Relaxed structures from a DFT study of interstitial O near the interface of amorphous Al2O3 on amorphous InGaZnO4

They can include metastable forms and reference structures, such as a clean host or a free molecule. Learned potentials proposed many of the starting structures, and made any amorphous part.

A periodic cell (Al52Ga20In20O159Zn20, charge -2), relaxed in r2SCAN:
271
Lattice="11 0 0 0 11 0 0 0 25.6374" pbc="T T T"
O 7.568 9.435 0.231
O 0.284 9.874 0.241
Ga 8.303 3.732 0.344
In 2.549 3.889 0.505
Zn 6.958 0.215 0.723
Zn 3.579 0.486 0.726
O 5.686 7.126 0.672
Ga 5.658 5.233 1.122
O 8.921 5.329 1.1
In 3.546 7.452 1.116
O 1.372 7.679 1.12
In 9.411 9.032 1.07
O 5.837 3.184 1.199
In 10.931 6.099 1.196
O 3.804 5.333 1.314
O 9.131 2.633 1.584
O 3.345 9.735 1.594
O 0.417 0.901 1.746
O 3.102 2.156 1.658
Zn 0.031 2.825 1.712
Zn 1.466 9.585 1.869
O 0.954 4.441 2.146
O 5.77 0.259 2.328
O 8.791 10.553 2.433
O 9.667 7.495 2.549
Ga 5.786 2.086 2.621
O 6.313 5.476 2.904
Zn 8.385 5.799 2.987
Ga 10.377 0.207 3.092
O 4.244 7.613 3.127
Ga 2.823 1.971 3.461
Zn 8.883 2.805 3.507
O 0.418 9.656 3.532
In 4.262 9.808 3.506
O 1.127 6.675 3.636
O 7.201 2.002 3.781
O 4.572 2.632 3.938
Ga 1.348 4.794 3.96
Ga 10.786 7.878 3.999
O 2.898 0.29 4.129
Zn 4.922 4.642 4.092
In 7.355 10.89 4.13
O 1.499 2.89 4.241
O 9.262 4.52 4.181
In 5.988 7.245 4.314
O 10.099 1.384 4.447
Zn 2.868 7.07 4.41
O 6.061 9.304 4.368
O 3.153 5.124 4.742
O 7.88 6.79 4.981
Zn 1.623 10.159 5.104
O 3.009 8.825 5.176
O 8.746 10.034 5.465
Ga 5.568 2.4 5.622
O 6.153 4.166 5.58
Zn 0.128 2.913 5.711
O 0.653 4.84 5.693
O 10.63 7.967 5.788
O 6.374 0.8 5.88
In 8.325 4.821 5.991
O 5.019 6.835 6.178
In 9.749 0.555 6.44
In 8.611 8.177 6.508
O 4.029 2.467 6.709
O 9.442 2.701 6.737
In 2.569 4.287 6.733
O 0.786 10.752 6.748
Zn 0.185 6.361 6.873
In 3.897 8.345 7.045
Zn 2.699 1.014 7.253
O 1.394 2.547 7.299
Zn 5.697 5.406 7.367
O 9.252 6.31 7.404
O 4.088 10.453 7.423
O 1.822 7.83 7.614
In 6.344 10.86 7.707
O 7.394 4.405 7.837
O 7.031 8.854 7.766
Ga 0.898 9.371 8.03
O 8.492 0.428 8.132
O 4.083 4.597 8.235
O 1.234 5.25 8.211
In 8.199 2.579 8.506
O 6.149 1.884 8.585
Ga 4.491 2.747 8.622
O 10.191 9.123 8.731
In 0.47 3.438 9.041
Zn 8.405 5.586 9.056
Zn 1.997 6.759 9.242
O 4.238 8.329 9.169
O 3.39 1.296 9.254
O 6.028 6.156 9.27
Ga 3.834 10.205 9.338
O 1.947 10.025 9.402
O 10.888 1.445 9.647
O 9.47 3.925 9.66
In 6.34 8.208 9.657
O 5.696 10.439 9.849
In 9.469 10.995 9.975
Zn 1.6 0.782 10.079
Ga 4.706 5.263 10.209
Ga 9.993 7.959 10.198
O 8.307 7.174 10.258
O 4.764 3.402 10.432
O 0.389 6.86 10.504
Zn 6.176 1.312 10.553
O 8.108 1.544 10.556
O 1.956 3.736 10.566
O 3.13 6.286 10.767
O 9.822 9.451 11.351
Ga 3.301 2.689 11.466
In 9.171 2.936 11.683
In 1.186 5.331 11.697
O 2.201 1.234 11.818
Ga 4.175 7.559 11.833
O 5.398 5.976 11.921
Zn 7.483 6.328 11.937
O 5.885 8.51 11.934
O 3.378 9.351 11.864
O 5.143 1.265 12.157
O 10.82 3.89 12.387
O 8.083 4.6 12.389
Zn 5.023 10.372 12.356
O 10.083 1.185 12.785
Ga 0.92 1.198 13.103
O 3.823 3.361 13.079
Ga 9.802 8.943 13.118
O 8.295 7.795 13.192
Ga 2.268 9.087 13.32
Zn 4.332 5.161 13.408
O 0.547 8.17 13.425
O 3.354 7.243 13.479
Ga 5.512 2.423 13.604
O 7.53 2.289 13.681
Ga 6.663 8.454 13.723
O 1.021 5.475 13.817
O 6.22 10.205 14.023
O 1.433 10.659 13.966
Al 7.785 4.1 14.055
Al 0.096 3.971 14.163
O 5.953 4.188 14.262
O 1.038 2.499 14.352
O 9.507 9.988 14.581
In 9.116 1.173 14.688
Al 0.706 6.939 14.712
O 9.435 3.655 14.864
O 7.651 5.623 15.074
O 3.123 9.196 15.069
O 5.769 7.583 15.183
O 5.228 1.55 15.307
Al 3.712 7.493 15.338
O 4.127 5.7 15.428
Al 6.112 0.021 15.575
Al 5.899 5.487 15.646
O 10.218 7.211 15.61
Al 1.952 10.391 15.682
O 2.013 6.833 15.846
O 3.043 3.405 15.94
Al 9.851 8.983 16.001
Al 1.411 2.494 16.121
O 0.629 4.253 16.118
Al 2.465 5.064 16.111
O 7.752 0.397 16.163
Al 8.65 6.522 16.199
O 2.249 0.963 16.329
O 8.229 8.304 16.407
O 0.477 9.617 16.413
O 10.565 1.852 16.547
Al 4.574 2.766 16.472
Al 9.831 3.534 16.721
O 5.537 9.786 16.736
O 5.745 4.08 16.869
Al 6.506 8.207 16.878
O 8.092 2.808 17.29
O 8.991 5.115 17.26
O 6.776 6.372 17.333
O 4.035 7.673 17.318
Al 7.298 4.337 17.652
O 2.745 10.124 17.702
Al 7.894 1.136 17.768
O 2.513 5.209 17.89
Al 4.243 9.326 17.851
O 4.307 1.877 17.954
O 1.564 2.561 18.097
Al 0.994 9.549 18.124
Al 2.635 1.023 18.17
Al 2.773 6.878 18.327
Al 10.892 1.758 18.616
O 10.343 3.49 18.554
O 1.402 7.922 18.608
O 6.499 0.506 18.666
Al 1.161 4.285 18.674
O 6.709 8.494 18.686
O 10.232 9.077 18.654
O 0.892 0.186 18.85
O 9.319 0.772 18.751
O 0.13 5.731 18.949
Al 7.211 6.792 19.133
Al 9.467 5.027 19.239
O 8.948 6.83 19.346
Al 10.713 7.422 19.321
O 7.485 4.724 19.366
Al 5.13 1.487 19.498
O 4.555 9.341 19.651
Al 9.485 10.289 19.691
Al 6.388 9.949 19.801
O 3.339 0.865 19.92
O 3.479 6.721 19.956
O 5.963 6.376 20.342
O 1.893 4.215 20.371
O 0.451 1.895 20.464
O 6.001 2.78 20.471
O 7.995 10.137 20.529
Al 0.977 0.19 20.746
Al 4.85 7.743 20.75
Al 6.173 4.609 20.792
O 5.579 0.332 20.899
O 2.061 9.737 20.872
O 9.773 4.688 20.971
Al 3.756 10.446 20.972
Al 2.963 5.454 21.064
O 0.102 7.459 21.052
O 10.436 10.384 21.128
Al 1.305 2.971 21.497
O 6.206 8.749 21.468
O 4.391 4.55 21.639
Al 6.603 1.634 21.844
Al 0.062 5.755 21.841
Al 1.667 8.153 21.799
O 3.621 8.227 22.022
O 1.839 6.257 22.167
Al 7.591 9.584 22.158
O 8.269 2.311 22.276
O 7.191 4.832 22.318
Al 8.875 4.174 22.417
O 2.706 2.434 22.516
O 1.019 0.454 22.564
O 0.447 3.952 22.659
O 3.878 10.906 22.778
Al 4.154 3.354 22.932
Al 10.615 10.226 22.907
O 6.982 0.066 23.025
O 9.059 9.046 23.01
O 5.62 2.383 23.143
O 9.778 5.912 23.108
Al 2.489 0.837 23.341
O 0.774 8.841 23.294
O 5.02 6.395 23.598
Al 6.571 5.714 23.737
Al 4.143 7.865 23.652
Al 9.264 7.43 23.784
Al 5.354 10.786 23.771
Al 8.713 1.703 23.904
O 10.006 0.508 24.206
O 9.32 3.513 24.222
O 7.567 7.125 24.213
O 5.359 9.077 24.267
Al 0.104 3.898 24.356
O 4.057 3.447 24.697
O 2.826 7.995 24.774
O 2.173 0.497 24.996
Al 5.716 2.616 25.046
Al 1.044 8.355 25.029
O 6.68 4.551 25.107
O 5.199 0.78 25.236
O 7.504 1.916 25.202
O 0.976 5.134 25.215
O 10.257 7.632 25.237
Al 6.546 8.174 25.236
O 0.615 2.541 25.358
Al 0.464 0.705 25.531

A periodic cell (Al52Ga20In20O159Zn20, charge -1, net moment 1 μB), relaxed in r2SCAN:
271
Lattice="11 0 0 0 11 0 0 0 25.6374" pbc="T T T"
O 7.566 9.429 0.249
Ga 8.305 3.714 0.329
O 0.284 9.87 0.262
In 2.558 3.89 0.506
Zn 6.941 0.209 0.706
Zn 3.568 0.485 0.721
O 5.699 7.122 0.691
Ga 5.666 5.229 1.121
O 8.932 5.313 1.08
In 3.557 7.449 1.12
O 1.377 7.672 1.131
In 9.41 9.029 1.075
O 5.847 3.183 1.206
In 10.935 6.092 1.173
O 3.814 5.327 1.337
O 9.126 2.621 1.586
O 3.351 9.741 1.612
O 3.108 2.156 1.663
Zn 0.027 2.825 1.698
O 0.429 0.902 1.761
Zn 1.471 9.573 1.878
O 0.95 4.44 2.151
O 5.805 0.258 2.353
O 8.81 10.54 2.464
Ga 5.806 2.087 2.626
O 9.658 7.48 2.558
O 6.332 5.47 2.918
Zn 8.397 5.775 2.947
Ga 10.395 0.204 3.104
O 4.265 7.616 3.131
Ga 2.834 1.975 3.463
Zn 8.889 2.796 3.499
In 4.282 9.812 3.512
O 0.426 9.644 3.555
O 1.14 6.682 3.655
O 7.2 2.025 3.823
O 4.588 2.644 3.939
Ga 1.355 4.804 3.953
Ga 10.786 7.867 3.994
Zn 4.929 4.644 4.088
In 7.372 10.884 4.13
O 2.924 0.302 4.152
O 9.284 4.521 4.158
O 1.529 2.907 4.267
In 6.012 7.244 4.31
Zn 2.889 7.073 4.403
O 6.077 9.299 4.388
O 10.115 1.387 4.462
O 3.163 5.128 4.743
O 7.879 6.779 5.05
Zn 1.643 10.166 5.101
O 3.017 8.824 5.179
O 8.767 10.024 5.481
Ga 5.579 2.382 5.611
O 6.155 4.168 5.621
Zn 0.13 2.91 5.694
O 0.654 4.854 5.697
O 10.609 7.921 5.798
O 6.383 0.784 5.881
In 8.375 4.817 5.971
O 5.018 6.831 6.172
In 9.758 0.56 6.449
In 8.6 8.183 6.54
O 4.032 2.457 6.694
O 9.44 2.728 6.737
In 2.58 4.266 6.705
O 0.793 10.746 6.746
Zn 0.234 6.384 6.875
In 3.901 8.342 7.04
Zn 2.694 1.009 7.223
O 1.39 2.55 7.285
Zn 5.703 5.396 7.328
O 9.311 6.293 7.439
O 4.085 10.45 7.404
O 1.803 7.821 7.608
In 6.348 10.861 7.71
O 7.429 4.452 7.823
O 7.032 8.852 7.792
Ga 0.895 9.377 8.039
O 8.492 0.433 8.13
O 4.084 4.596 8.209
O 1.23 5.256 8.197
In 8.202 2.577 8.509
O 6.156 1.908 8.565
Ga 4.48 2.74 8.605
O 10.181 9.113 8.716
In 0.449 3.428 9.023
Zn 8.414 5.589 9.072
O 3.382 1.287 9.23
O 6.017 6.154 9.206
O 4.227 8.336 9.164
Zn 2.004 6.774 9.251
Ga 3.83 10.223 9.311
O 1.946 10.017 9.412
O 10.881 1.427 9.596
O 9.453 3.924 9.661
In 6.323 8.212 9.675
O 5.684 10.457 9.832
In 9.457 10.998 9.984
Zn 1.593 0.788 10.066
Ga 4.704 5.258 10.184
O 8.302 7.167 10.247
Ga 9.99 7.959 10.194
O 4.758 3.396 10.407
O 1.955 3.737 10.521
O 0.38 6.848 10.486
Zn 6.158 1.323 10.551
O 8.092 1.546 10.55
O 3.135 6.279 10.754
O 9.819 9.448 11.343
Ga 3.302 2.693 11.46
In 9.139 2.92 11.718
In 1.156 5.306 11.677
O 2.184 1.249 11.805
O 5.444 5.976 11.846
Ga 4.171 7.55 11.834
O 5.864 8.529 11.919
O 3.352 9.322 11.901
Zn 7.49 6.34 11.955
O 5.107 1.281 12.148
O 10.85 3.808 12.365
O 8.128 4.629 12.4
Zn 4.989 10.385 12.376
O 10.062 1.164 12.782
Ga 0.899 1.234 13.094
O 3.824 3.406 13.052
Ga 9.783 8.963 13.121
O 8.275 7.819 13.175
Ga 2.197 9.159 13.309
Zn 4.317 5.21 13.409
O 0.541 8.194 13.42
O 3.458 7.101 13.482
Ga 5.505 2.452 13.595
O 7.525 2.312 13.652
Ga 6.645 8.468 13.725
O 0.926 5.507 13.766
O 6.197 10.219 14.014
O 1.418 10.709 13.985
Al 7.784 4.122 14.056
Al 0.087 3.974 14.158
O 5.946 4.224 14.236
O 1.049 2.516 14.348
O 9.495 9.997 14.588
In 9.115 1.188 14.704
Al 0.684 6.948 14.706
O 9.428 3.646 14.857
O 3.085 9.161 15.014
O 7.655 5.636 15.074
O 5.766 7.596 15.181
O 5.224 1.566 15.287
Al 3.714 7.472 15.334
O 4.142 5.695 15.507
Al 6.1 0.033 15.572
O 10.206 7.226 15.612
Al 5.907 5.49 15.667
Al 1.96 10.39 15.699
O 2.009 6.811 15.809
O 3.044 3.407 15.94
Al 9.842 8.993 16.012
Al 1.413 2.499 16.117
O 0.627 4.261 16.101
Al 2.477 5.064 16.135
O 7.739 0.407 16.157
Al 8.642 6.532 16.213
O 2.257 0.971 16.325
O 8.22 8.316 16.412
O 0.474 9.619 16.408
O 10.568 1.854 16.534
Al 4.575 2.767 16.471
Al 9.838 3.538 16.721
O 5.523 9.795 16.728
O 5.769 4.059 16.859
Al 6.498 8.217 16.876
O 8.108 2.799 17.293
O 8.989 5.114 17.259
O 6.772 6.376 17.327
O 4.02 7.683 17.317
Al 7.308 4.319 17.659
O 2.74 10.118 17.669
Al 7.894 1.131 17.77
O 4.311 1.875 17.95
O 2.504 5.215 17.905
Al 4.241 9.33 17.858
O 1.563 2.565 18.093
Al 0.988 9.547 18.12
Al 2.635 1.028 18.166
Al 2.775 6.882 18.343
Al 10.895 1.757 18.619
O 10.347 3.49 18.554
O 1.401 7.923 18.61
O 10.228 9.076 18.646
O 6.499 0.504 18.668
O 9.324 0.766 18.745
Al 1.159 4.285 18.69
O 6.695 8.495 18.685
O 0.9 0.184 18.846
O 0.127 5.731 18.96
Al 7.205 6.793 19.13
Al 9.465 5.029 19.242
O 8.943 6.833 19.34
Al 10.71 7.423 19.325
O 7.484 4.724 19.367
Al 5.131 1.487 19.497
O 4.548 9.344 19.655
Al 9.483 10.284 19.69
Al 6.385 9.949 19.805
O 3.342 0.862 19.913
O 3.479 6.721 19.968
O 5.963 6.377 20.346
O 1.896 4.21 20.379
O 0.453 1.891 20.462
O 5.997 2.781 20.473
O 7.994 10.133 20.529
Al 0.976 0.186 20.744
Al 6.173 4.61 20.796
Al 4.849 7.742 20.757
O 5.579 0.333 20.903
O 2.063 9.737 20.878
O 9.769 4.69 20.974
Al 3.756 10.45 20.974
Al 2.962 5.452 21.074
O 0.099 7.462 21.056
O 10.437 10.378 21.125
Al 1.306 2.964 21.501
O 6.202 8.752 21.474
O 4.393 4.553 21.651
Al 6.601 1.636 21.843
Al 0.06 5.754 21.843
Al 1.667 8.151 21.803
O 3.62 8.221 22.031
O 1.835 6.255 22.173
Al 7.592 9.582 22.16
O 8.269 2.306 22.274
O 7.192 4.829 22.322
Al 8.876 4.167 22.418
O 2.706 2.43 22.523
O 1.013 0.455 22.564
O 0.441 3.942 22.658
O 3.877 10.903 22.783
Al 4.154 3.35 22.936
Al 10.615 10.221 22.904
O 6.989 0.065 23.032
O 9.06 9.042 23.014
O 5.618 2.375 23.148
O 9.783 5.905 23.118
Al 2.485 0.831 23.341
O 0.777 8.841 23.303
O 5.024 6.398 23.623
Al 6.574 5.712 23.739
Al 4.145 7.868 23.66
Al 9.268 7.426 23.786
Al 5.355 10.786 23.771
Al 8.708 1.686 23.898
O 10.005 0.497 24.214
O 9.32 3.5 24.223
O 7.572 7.122 24.221
O 5.362 9.079 24.278
Al 0.106 3.888 24.353
O 4.061 3.445 24.704
O 2.832 8 24.789
O 2.167 0.488 24.998
Al 5.718 2.615 25.047
Al 1.048 8.358 25.035
O 6.68 4.545 25.11
O 5.199 0.776 25.247
O 7.504 1.911 25.202
O 0.988 5.12 25.212
O 10.261 7.63 25.244
Al 6.549 8.168 25.24
O 0.612 2.534 25.365
Al 0.46 0.699 25.535

A periodic cell (Al52Ga20In20O159Zn20, charge +2), relaxed in r2SCAN:
271
Lattice="11 0 0 0 11 0 0 0 25.6374" pbc="T T T"
O 7.541 9.473 0.225
Ga 8.321 3.681 0.267
O 0.278 9.893 0.254
In 2.594 3.87 0.567
Zn 3.574 0.458 0.731
O 5.683 7.183 0.694
Zn 6.956 0.235 0.795
In 9.386 9.083 0.989
O 9.034 5.212 1.109
Ga 5.692 5.283 1.056
In 10.971 6.095 1.135
In 3.578 7.486 1.139
O 5.825 3.19 1.228
O 1.39 7.689 1.165
O 3.846 5.331 1.419
O 9.072 2.57 1.584
Zn 10.955 2.849 1.648
O 0.411 0.927 1.778
O 3.197 2.1 1.841
O 3.276 9.835 1.783
Zn 1.405 9.616 1.875
O 0.967 4.37 2.22
O 9.556 7.482 2.439
O 8.676 10.595 2.429
O 5.732 0.261 2.455
Ga 5.552 2.094 2.619
O 6.397 5.58 2.835
Zn 8.377 5.817 2.855
Ga 10.258 0.288 3.047
O 4.278 7.683 3.163
Zn 8.645 2.895 3.386
O 0.255 9.671 3.469
Ga 2.786 1.933 3.615
O 0.998 6.678 3.689
In 4.161 9.858 3.678
O 7.012 2.118 3.857
Zn 4.921 4.74 3.857
Ga 10.6 7.87 3.872
Ga 1.352 4.853 3.971
O 4.506 2.726 4.082
In 7.251 10.939 4.153
O 9.386 4.443 4.274
Zn 2.836 7.079 4.288
O 9.955 1.468 4.425
In 6.008 7.316 4.376
O 2.891 0.379 4.599
O 1.604 2.948 4.566
O 3.162 5.161 4.564
O 5.942 9.382 4.616
O 7.99 6.966 4.917
O 2.88 8.764 5.217
Zn 1.187 9.621 5.2
Zn 10.717 3.197 5.281
O 6.332 4.413 5.344
Ga 5.841 2.614 5.515
O 8.697 10.105 5.47
O 10.67 8.136 5.675
O 0.78 4.887 5.898
In 8.296 5.106 5.921
O 6.318 0.914 5.957
O 4.972 6.747 6.166
In 9.77 0.562 6.433
In 2.689 3.958 6.352
Zn 2.703 0.541 6.612
In 8.68 8.284 6.563
Zn 0.312 6.552 6.765
O 0.759 10.7 6.758
O 10.016 2.583 6.994
O 4.633 3.292 6.966
In 3.761 8.164 7.052
Zn 5.614 5.154 7.243
O 9.402 6.335 7.363
O 4.016 10.315 7.508
O 2.315 2.224 7.641
O 1.614 7.805 7.645
O 6.947 8.703 7.647
In 6.277 10.719 7.632
O 7.498 4.347 7.726
O 8.378 0.464 8.06
O 2.933 5.196 8.137
Ga 0.733 9.402 8.106
Ga 4.137 2.321 8.584
In 7.925 2.498 8.569
O 1.609 5.345 8.645
O 9.961 9.074 8.602
O 5.941 1.668 8.717
In 0.235 2.834 8.68
Zn 8.676 5.391 8.987
O 5.626 5.887 9.076
O 4.075 8.141 9.18
O 0.01 0.915 9.36
In 6.25 7.9 9.469
O 1.861 9.665 9.548
Ga 3.868 10.009 9.503
O 9.425 3.659 9.623
O 1.357 4.317 9.646
Zn 2.077 7.501 9.631
O 3.598 0.872 9.804
O 5.828 10.061 9.777
In 9.314 10.925 9.931
O 4.13 3.394 10.127
O 8.164 6.981 10.108
Ga 9.766 7.944 10.133
Zn 1.639 0.447 10.237
Ga 4.404 5.204 10.26
O 0.249 6.973 10.387
Zn 6.215 0.866 10.529
O 8.057 1.466 10.579
O 2.918 6.266 10.929
O 9.672 9.405 11.292
Ga 3.683 2.144 11.522
O 1.914 1.656 11.635
In 0.94 5.431 11.588
In 9.101 2.878 11.785
O 3.479 9.335 11.781
O 5.262 5.791 11.866
Zn 7.439 6.372 11.972
Ga 4.224 7.439 11.978
O 5.212 1.093 12.147
O 5.947 8.272 12.08
O 10.903 3.79 12.273
O 8.126 4.661 12.37
Zn 5.117 10.175 12.523
O 10.077 1.166 12.789
O 4.063 3.162 12.987
Ga 0.902 1.281 13.101
Ga 9.832 8.982 13.111
O 8.379 7.78 13.176
Ga 2.334 9.099 13.313
O 0.58 8.26 13.391
Zn 4.361 4.968 13.491
O 3.29 7.343 13.524
O 7.625 2.322 13.602
Ga 5.691 2.372 13.659
O 0.845 5.583 13.692
Ga 6.793 8.393 13.869
O 1.604 10.761 13.859
Al 0.121 4.019 14.124
Al 7.838 4.192 14.063
O 6.318 10.167 14.075
O 1.098 2.575 14.32
O 6.029 4.181 14.309
O 9.544 10.015 14.58
Al 0.701 7.004 14.688
In 9.201 1.182 14.765
O 9.465 3.724 14.814
O 7.675 5.719 15.046
O 3.182 9.258 15.066
O 5.777 7.582 15.24
O 5.317 1.546 15.327
O 4.146 5.715 15.36
Al 3.714 7.528 15.37
Al 6.173 0.005 15.635
O 10.248 7.282 15.633
Al 2.01 10.457 15.645
Al 5.93 5.55 15.684
O 2.022 6.836 15.796
O 3.092 3.443 15.903
Al 9.878 9.04 16.046
Al 1.443 2.542 16.1
O 0.672 4.302 16.061
Al 2.482 5.091 16.124
O 7.808 0.407 16.192
Al 8.687 6.57 16.206
O 2.284 1.017 16.305
O 10.57 1.895 16.447
O 8.222 8.351 16.365
O 0.532 9.684 16.359
Al 4.615 2.795 16.471
Al 9.857 3.575 16.704
O 5.566 9.789 16.772
O 5.764 4.127 16.88
Al 6.535 8.224 16.932
O 9.016 5.144 17.241
O 8.116 2.841 17.265
O 6.808 6.396 17.35
O 4.028 7.692 17.318
Al 7.323 4.365 17.667
O 2.779 10.175 17.688
Al 7.925 1.18 17.79
O 4.331 1.91 17.946
O 2.543 5.238 17.89
Al 4.253 9.345 17.871
O 1.575 2.591 18.075
Al 1.029 9.594 18.082
Al 2.665 1.056 18.16
Al 2.788 6.9 18.362
O 10.372 3.515 18.532
O 1.426 7.969 18.595
O 10.239 9.11 18.567
O 6.525 0.547 18.674
Al 10.93 1.795 18.676
Al 1.203 4.312 18.694
O 6.747 8.509 18.72
O 0.922 0.213 18.849
O 9.362 0.816 18.752
O 0.171 5.756 18.954
Al 9.505 5.056 19.239
Al 7.248 6.806 19.165
O 8.989 6.857 19.333
Al 10.746 7.456 19.302
O 7.517 4.758 19.378
Al 5.147 1.525 19.497
O 4.585 9.37 19.664
Al 9.518 10.307 19.665
Al 6.419 9.982 19.81
O 3.37 0.903 19.918
O 3.502 6.746 19.976
O 1.939 4.231 20.381
O 5.994 6.407 20.378
O 0.488 1.913 20.479
O 6 2.825 20.482
O 8.032 10.169 20.526
Al 1.015 0.2 20.748
Al 6.194 4.642 20.811
Al 4.878 7.778 20.767
O 5.611 0.37 20.916
O 2.112 9.767 20.893
O 9.804 4.709 20.97
O 0.134 7.492 21.039
Al 3.795 10.495 20.977
Al 2.992 5.481 21.094
O 10.479 10.375 21.104
Al 1.344 2.993 21.508
O 6.228 8.797 21.496
O 4.417 4.591 21.702
Al 6.607 1.685 21.833
Al 0.085 5.784 21.832
Al 1.701 8.17 21.794
O 3.643 8.218 22.047
O 1.851 6.276 22.185
Al 7.631 9.622 22.156
O 8.277 2.334 22.259
O 7.222 4.845 22.337
Al 8.908 4.17 22.41
O 2.723 2.447 22.55
O 1.029 0.463 22.581
O 0.47 3.962 22.664
O 3.911 10.933 22.798
Al 10.643 10.225 22.887
Al 4.163 3.372 22.964
O 9.09 9.061 23.016
O 7.057 0.118 23.063
O 9.819 5.915 23.125
O 5.622 2.38 23.178
Al 2.505 0.84 23.35
O 0.807 8.852 23.305
Al 6.607 5.738 23.739
O 5.056 6.432 23.701
Al 4.16 7.897 23.675
Al 9.298 7.439 23.77
Al 5.396 10.826 23.779
Al 8.661 1.629 23.859
O 10.011 0.505 24.218
O 9.346 3.494 24.223
O 7.61 7.137 24.247
O 5.372 9.118 24.269
Al 0.132 3.899 24.35
O 4.065 3.439 24.751
O 2.861 8.056 24.836
O 2.182 0.516 25.022
Al 1.067 8.379 25.03
Al 5.717 2.602 25.07
O 6.705 4.583 25.139
O 7.501 1.935 25.203
O 10.293 7.637 25.238
Al 6.545 8.193 25.212
O 5.218 0.772 25.3
O 1.043 5.1 25.253
O 0.636 2.554 25.395
Al 0.457 0.719 25.513
